PdHgIn4 (Fd-3m)

PdHgIn4 was built from PdZnIn4 (P4/mmm; itself a constructed crystal) by replacing Zn by Hg, then rearranging the Hg and Pd atoms into a pattern of space group Fd-3m.

The geometry is from r2SCAN (VASP, 450 eV cutoff) under symmetry constraints. Values from the machine-learned potential PET-MAD-S 1.6 follow a separate relaxation.

Computing times, on virtual CPUs of a shared Intel Xeon server
Method | k-points | One run
r2SCAN (VASP) | 5×5×5 | not given
r2SCAN (GPAW) | 5×5×5 | 88 min on 8 CPUs
PET-MAD-S 1.6 | n/a | under 1 s on 1 CPU
One run is the wall time to compute the 24-atom cell from scratch, at fixed geometry with those k-points, plus any analysis of its bands, orbitals and charges, which differs between methods.

The density of states is a broadened average over interpolated bands, and can be 20% or more from the value at the Fermi level itself.

The crystal is cubic, Fd-3m (No. 227, origin choice 1), with a = 13.264 Å. Its sites are Hg 16d (0.1250, 0.1250, 0.6250); Pd 16c (0.1250, 0.1250, 0.1250); In 8b (0, 0, 1/2), 48f (0, 0, 0.2347), 8a (0, 0, 0).

Property | Method and value
Formation energy (eV/atom) | r2SCAN gives −0.249, PET-MAD-S 1.6 gives −0.257
Volume per atom (Å³) | r2SCAN gives 24.31, PET-MAD-S 1.6 gives 24.01
Bulk modulus (GPa) | PET-MAD-S 1.6 gives 59
Density of states within 0.4 eV of E_F (states/eV per atom) | r2SCAN gives 0.34

It has no band gap in r2SCAN.

At 0 K, PET-MAD-S 1.6 finds no imaginary vibration at the zone centre.